Relaxed structures from a DFT study of CF2C(O)CHC(CF3)O adsorbed on Ru(0001)

They can include metastable forms and reference structures, such as a clean host or a free molecule. Learned potentials proposed many of the starting structures, and made any amorphous part.

A slab (C5F5HO2Ru100), relaxed in rev-vdW-DF2 with the first 50 atoms held:
113
Lattice="13.5531 0 0 -6.7765 11.7373 0 0 0 25" pbc="T T F"
Ru 0 1.565 6
Ru 2.711 1.565 6
Ru 5.421 1.565 6
Ru 8.132 1.565 6
Ru 10.842 1.565 6
Ru -1.355 3.912 6
Ru 1.355 3.912 6
Ru 4.066 3.912 6
Ru 6.777 3.912 6
Ru 9.487 3.912 6
Ru -2.711 6.26 6
Ru 0 6.26 6
Ru 2.711 6.26 6
Ru 5.421 6.26 6
Ru 8.132 6.26 6
Ru -4.066 8.607 6
Ru -1.355 8.607 6
Ru 1.355 8.607 6
Ru 4.066 8.607 6
Ru 6.776 8.607 6
Ru -5.421 10.955 6
Ru -2.711 10.955 6
Ru 0 10.955 6
Ru 2.711 10.955 6
Ru 5.421 10.955 6
Ru 1.355 0.782 8.138
Ru 4.066 0.782 8.138
Ru 6.777 0.782 8.138
Ru 9.487 0.782 8.138
Ru 12.198 0.782 8.138
Ru 0 3.13 8.138
Ru 2.711 3.13 8.138
Ru 5.421 3.13 8.138
Ru 8.132 3.13 8.138
Ru 10.843 3.13 8.138
Ru -1.355 5.477 8.138
Ru 1.355 5.477 8.138
Ru 4.066 5.477 8.138
Ru 6.777 5.477 8.138
Ru 9.487 5.477 8.138
Ru -2.711 7.825 8.138
Ru 0 7.825 8.138
Ru 2.711 7.825 8.138
Ru 5.421 7.825 8.138
Ru 8.132 7.825 8.138
Ru -4.066 10.172 8.138
Ru -1.355 10.172 8.138
Ru 1.355 10.172 8.138
Ru 4.066 10.172 8.138
Ru 6.777 10.172 8.138
Ru -0.004 1.57 10.274
Ru 2.707 1.571 10.275
Ru 5.421 1.56 10.272
Ru 8.134 1.565 10.276
Ru 10.844 1.567 10.274
Ru -1.355 3.912 10.274
Ru 1.348 3.915 10.272
Ru 4.061 3.917 10.276
Ru 6.773 3.909 10.278
Ru 9.485 3.914 10.277
Ru -2.713 6.262 10.275
Ru -0.001 6.26 10.279
Ru 2.708 6.258 10.282
Ru 5.422 6.261 10.282
Ru 8.124 6.252 10.272
Ru -4.065 8.605 10.267
Ru -1.356 8.608 10.278
Ru 1.352 8.608 10.281
Ru 4.057 8.61 10.275
Ru 6.776 8.608 10.259
Ru -5.424 10.957 10.274
Ru -2.712 10.96 10.28
Ru -0.001 10.955 10.27
Ru 2.709 10.96 10.278
Ru 5.418 10.964 10.277
Ru 1.358 0.791 12.337
Ru 4.062 0.779 12.328
Ru 6.786 0.774 12.336
Ru 9.49 0.79 12.342
Ru 12.196 0.792 12.342
Ru -0.002 3.13 12.345
Ru 2.688 3.115 12.328
Ru 5.421 3.076 12.325
Ru 8.155 3.107 12.336
Ru 10.84 3.134 12.34
Ru -1.354 5.477 12.341
Ru 1.324 5.479 12.338
Ru 9.528 5.458 12.335
Ru -2.689 7.824 12.335
Ru -0.003 7.824 12.342
Ru 2.667 7.848 12.333
Ru 5.401 7.874 12.339
Ru -4.048 10.198 12.329
Ru -1.352 10.175 12.337
Ru 1.356 10.174 12.34
Ru 4.038 10.205 12.331
Ru 6.776 10.217 12.325
Ru 6.795 5.439 12.418
Ru 4.058 5.467 12.375
Ru 8.176 7.863 12.378
O 4.336 5.344 14.425
C 6.691 7.242 14.432
O 5.579 7.92 14.376
C 7.99 7.992 14.455
C 6.733 5.804 14.606
C 5.558 4.996 14.684
F 7.843 9.254 14.99
H 7.635 5.399 15.067
F 4.838 2.75 15.161
F 8.966 7.369 15.199
F 6.928 3.224 15.608
C 5.677 3.735 15.568
F 5.327 4.063 16.832

A slab (C5F5HO2Ru100), relaxed in rev-vdW-DF2 with the first 50 atoms held:
113
Lattice="13.5531 0 0 -6.7765 11.7373 0 0 0 25" pbc="T T F"
Ru 0 1.565 6
Ru 2.711 1.565 6
Ru 5.421 1.565 6
Ru 8.132 1.565 6
Ru 10.842 1.565 6
Ru -1.355 3.912 6
Ru 1.355 3.912 6
Ru 4.066 3.912 6
Ru 6.777 3.912 6
Ru 9.487 3.912 6
Ru -2.711 6.26 6
Ru 0 6.26 6
Ru 2.711 6.26 6
Ru 5.421 6.26 6
Ru 8.132 6.26 6
Ru -4.066 8.607 6
Ru -1.355 8.607 6
Ru 1.355 8.607 6
Ru 4.066 8.607 6
Ru 6.776 8.607 6
Ru -5.421 10.955 6
Ru -2.711 10.955 6
Ru 0 10.955 6
Ru 2.711 10.955 6
Ru 5.421 10.955 6
Ru 1.355 0.782 8.138
Ru 4.066 0.782 8.138
Ru 6.777 0.782 8.138
Ru 9.487 0.782 8.138
Ru 12.198 0.782 8.138
Ru 0 3.13 8.138
Ru 2.711 3.13 8.138
Ru 5.421 3.13 8.138
Ru 8.132 3.13 8.138
Ru 10.843 3.13 8.138
Ru -1.355 5.477 8.138
Ru 1.355 5.477 8.138
Ru 4.066 5.477 8.138
Ru 6.777 5.477 8.138
Ru 9.487 5.477 8.138
Ru -2.711 7.825 8.138
Ru 0 7.825 8.138
Ru 2.711 7.825 8.138
Ru 5.421 7.825 8.138
Ru 8.132 7.825 8.138
Ru -4.066 10.172 8.138
Ru -1.355 10.172 8.138
Ru 1.355 10.172 8.138
Ru 4.066 10.172 8.138
Ru 6.777 10.172 8.138
Ru -0.002 1.568 10.274
Ru 2.707 1.564 10.277
Ru 5.417 1.568 10.278
Ru 8.131 1.561 10.27
Ru 10.845 1.567 10.268
Ru -1.354 3.912 10.273
Ru 1.354 3.912 10.273
Ru 4.069 3.912 10.281
Ru 6.775 3.911 10.28
Ru 9.489 3.917 10.276
Ru -2.711 6.26 10.277
Ru -0.005 6.26 10.277
Ru 2.703 6.268 10.266
Ru 5.434 6.253 10.275
Ru 8.127 6.263 10.282
Ru -4.066 8.611 10.28
Ru -1.357 8.608 10.271
Ru 1.346 8.613 10.279
Ru 4.07 8.609 10.268
Ru 6.779 8.607 10.264
Ru -5.423 10.96 10.281
Ru -2.713 10.956 10.277
Ru -0.001 10.959 10.28
Ru 2.711 10.959 10.278
Ru 5.421 10.956 10.272
Ru 1.351 0.783 12.344
Ru 4.053 0.768 12.335
Ru 6.776 0.752 12.328
Ru 9.496 0.772 12.328
Ru 12.197 0.786 12.341
Ru 0.006 3.133 12.342
Ru 2.685 3.109 12.33
Ru 8.186 3.106 12.324
Ru 10.861 3.129 12.333
Ru -1.357 5.476 12.343
Ru 1.321 5.482 12.328
Ru 4.012 5.496 12.338
Ru 9.527 5.491 12.336
Ru -2.712 7.827 12.338
Ru -0.011 7.828 12.335
Ru 2.66 7.849 12.323
Ru 8.166 7.848 12.333
Ru -4.066 10.18 12.341
Ru -1.358 10.172 12.337
Ru 1.35 10.19 12.338
Ru 4.057 10.203 12.328
Ru 6.79 10.19 12.334
Ru 5.42 3.129 12.383
Ru 5.394 7.88 12.394
Ru 6.853 5.467 12.474
O 5.704 3.415 14.386
O 4.01 5.729 14.376
C 5.128 6.399 14.447
C 5.085 7.888 14.471
C 6.621 4.349 14.578
C 6.42 5.766 14.61
F 8.299 2.672 14.948
F 3.884 8.371 14.944
H 7.197 6.367 15.085
F 6.067 8.469 15.235
C 7.8 3.854 15.43
F 8.83 4.728 15.496
F 7.382 3.615 16.689

A slab (C5F5HO2Ru100), relaxed in rev-vdW-DF2 with the first 50 atoms held:
113
Lattice="13.5531 0 0 -6.7765 11.7373 0 0 0 25" pbc="T T F"
Ru 0 1.565 6
Ru 2.711 1.565 6
Ru 5.421 1.565 6
Ru 8.132 1.565 6
Ru 10.842 1.565 6
Ru -1.355 3.912 6
Ru 1.355 3.912 6
Ru 4.066 3.912 6
Ru 6.777 3.912 6
Ru 9.487 3.912 6
Ru -2.711 6.26 6
Ru 0 6.26 6
Ru 2.711 6.26 6
Ru 5.421 6.26 6
Ru 8.132 6.26 6
Ru -4.066 8.607 6
Ru -1.355 8.607 6
Ru 1.355 8.607 6
Ru 4.066 8.607 6
Ru 6.776 8.607 6
Ru -5.421 10.955 6
Ru -2.711 10.955 6
Ru 0 10.955 6
Ru 2.711 10.955 6
Ru 5.421 10.955 6
Ru 1.355 0.782 8.138
Ru 4.066 0.782 8.138
Ru 6.777 0.782 8.138
Ru 9.487 0.782 8.138
Ru 12.198 0.782 8.138
Ru 0 3.13 8.138
Ru 2.711 3.13 8.138
Ru 5.421 3.13 8.138
Ru 8.132 3.13 8.138
Ru 10.843 3.13 8.138
Ru -1.355 5.477 8.138
Ru 1.355 5.477 8.138
Ru 4.066 5.477 8.138
Ru 6.777 5.477 8.138
Ru 9.487 5.477 8.138
Ru -2.711 7.825 8.138
Ru 0 7.825 8.138
Ru 2.711 7.825 8.138
Ru 5.421 7.825 8.138
Ru 8.132 7.825 8.138
Ru -4.066 10.172 8.138
Ru -1.355 10.172 8.138
Ru 1.355 10.172 8.138
Ru 4.066 10.172 8.138
Ru 6.777 10.172 8.138
Ru -0.001 1.566 10.275
Ru 2.706 1.568 10.274
Ru 5.423 1.553 10.267
Ru 8.136 1.569 10.27
Ru 10.84 1.567 10.278
Ru -1.352 3.91 10.279
Ru 1.353 3.91 10.277
Ru 4.055 3.914 10.274
Ru 6.776 3.9 10.258
Ru 9.484 3.909 10.271
Ru -2.698 6.264 10.282
Ru 0.001 6.258 10.28
Ru 2.711 6.262 10.281
Ru 5.405 6.275 10.264
Ru 8.148 6.268 10.26
Ru -4.058 8.609 10.288
Ru -1.354 8.607 10.277
Ru 1.356 8.606 10.285
Ru 4.059 8.616 10.259
Ru 6.774 8.613 10.262
Ru -5.423 10.955 10.278
Ru -2.713 10.95 10.277
Ru 0.004 10.951 10.294
Ru 2.711 10.959 10.283
Ru 5.422 10.954 10.275
Ru 1.354 0.778 12.342
Ru 4.038 0.753 12.328
Ru 6.76 0.753 12.346
Ru 9.503 0.775 12.342
Ru 12.199 0.784 12.341
Ru -0.003 3.126 12.345
Ru 2.686 3.112 12.334
Ru 5.42 3.057 12.332
Ru 10.843 3.127 12.343
Ru -1.34 5.473 12.342
Ru 1.342 5.472 12.338
Ru 6.82 5.475 12.306
Ru 9.531 5.494 12.327
Ru -2.698 7.821 12.345
Ru 0.008 7.822 12.343
Ru 2.699 7.833 12.335
Ru 8.16 7.851 12.34
Ru -4.061 10.179 12.34
Ru -1.356 10.166 12.342
Ru 1.371 10.158 12.344
Ru 4.066 10.185 12.34
Ru 6.773 10.196 12.335
Ru 8.136 3.147 12.4
Ru 4.079 5.461 12.384
Ru 5.45 7.846 12.386
O 6.046 2.82 14.239
C 7.163 3.576 14.419
O 4.569 5.37 14.369
C 5.807 5.829 14.395
C 5.892 7.354 14.397
C 7.016 5.055 14.464
F 7.209 7.765 14.759
H 7.879 5.583 14.879
F 5.079 7.902 15.341
F 8.276 1.69 15.406
C 8.034 3.014 15.553
F 9.231 3.652 15.632
F 7.417 3.175 16.75

A slab (C5F5HO2Ru100), relaxed in rev-vdW-DF2 with the first 50 atoms held:
113
Lattice="13.5531 0 0 -6.7765 11.7373 0 0 0 25" pbc="T T F"
Ru 0 1.565 6
Ru 2.711 1.565 6
Ru 5.421 1.565 6
Ru 8.132 1.565 6
Ru 10.842 1.565 6
Ru -1.355 3.912 6
Ru 1.355 3.912 6
Ru 4.066 3.912 6
Ru 6.777 3.912 6
Ru 9.487 3.912 6
Ru -2.711 6.26 6
Ru 0 6.26 6
Ru 2.711 6.26 6
Ru 5.421 6.26 6
Ru 8.132 6.26 6
Ru -4.066 8.607 6
Ru -1.355 8.607 6
Ru 1.355 8.607 6
Ru 4.066 8.607 6
Ru 6.776 8.607 6
Ru -5.421 10.955 6
Ru -2.711 10.955 6
Ru 0 10.955 6
Ru 2.711 10.955 6
Ru 5.421 10.955 6
Ru 1.355 0.782 8.138
Ru 4.066 0.782 8.138
Ru 6.777 0.782 8.138
Ru 9.487 0.782 8.138
Ru 12.198 0.782 8.138
Ru 0 3.13 8.138
Ru 2.711 3.13 8.138
Ru 5.421 3.13 8.138
Ru 8.132 3.13 8.138
Ru 10.843 3.13 8.138
Ru -1.355 5.477 8.138
Ru 1.355 5.477 8.138
Ru 4.066 5.477 8.138
Ru 6.777 5.477 8.138
Ru 9.487 5.477 8.138
Ru -2.711 7.825 8.138
Ru 0 7.825 8.138
Ru 2.711 7.825 8.138
Ru 5.421 7.825 8.138
Ru 8.132 7.825 8.138
Ru -4.066 10.172 8.138
Ru -1.355 10.172 8.138
Ru 1.355 10.172 8.138
Ru 4.066 10.172 8.138
Ru 6.777 10.172 8.138
Ru -0.002 1.566 10.271
Ru 2.708 1.569 10.277
Ru 5.421 1.566 10.273
Ru 8.131 1.568 10.277
Ru 10.84 1.566 10.277
Ru -1.359 3.911 10.28
Ru 1.355 3.913 10.277
Ru 4.067 3.911 10.273
Ru 6.773 3.912 10.274
Ru 9.481 3.911 10.281
Ru -2.709 6.258 10.264
Ru -0.005 6.263 10.282
Ru 2.708 6.255 10.276
Ru 5.421 6.257 10.267
Ru 8.13 6.259 10.271
Ru -4.066 8.603 10.268
Ru -1.343 8.6 10.274
Ru 1.356 8.61 10.28
Ru 4.069 8.61 10.27
Ru 6.773 8.605 10.278
Ru -5.431 10.96 10.279
Ru -2.722 10.958 10.266
Ru 0.002 10.952 10.281
Ru 2.706 10.957 10.278
Ru 5.417 10.953 10.28
Ru 1.347 0.791 12.335
Ru 4.045 0.81 12.328
Ru 6.781 0.815 12.33
Ru 9.493 0.8 12.335
Ru 12.197 0.785 12.337
Ru -0.003 3.13 12.338
Ru 2.711 3.132 12.343
Ru 5.421 3.123 12.342
Ru 8.129 3.133 12.344
Ru 10.836 3.126 12.341
Ru -1.359 5.436 12.333
Ru 1.363 5.436 12.336
Ru 4.077 5.461 12.332
Ru 6.772 5.476 12.341
Ru 9.479 5.457 12.334
Ru 2.759 7.79 12.324
Ru 5.435 7.822 12.328
Ru 8.1 7.817 12.328
Ru -4.113 10.205 12.323
Ru -1.399 10.21 12.338
Ru 4.092 10.188 12.328
Ru 6.759 10.168 12.338
Ru -2.773 7.821 12.395
Ru 1.355 10.172 12.385
Ru 0.048 7.762 12.476
C -1.629 8.793 14.447
O 1.247 9.774 14.385
O -1.603 10.097 14.376
C -2.943 8.09 14.47
C -0.439 7.985 14.608
C 0.892 8.511 14.569
F 3.181 7.883 14.93
F -3.962 8.894 14.938
H -0.576 7.012 15.082
F -2.962 6.952 15.238
C 1.908 7.73 15.416
F 1.659 6.402 15.479
F 1.915 8.206 16.676
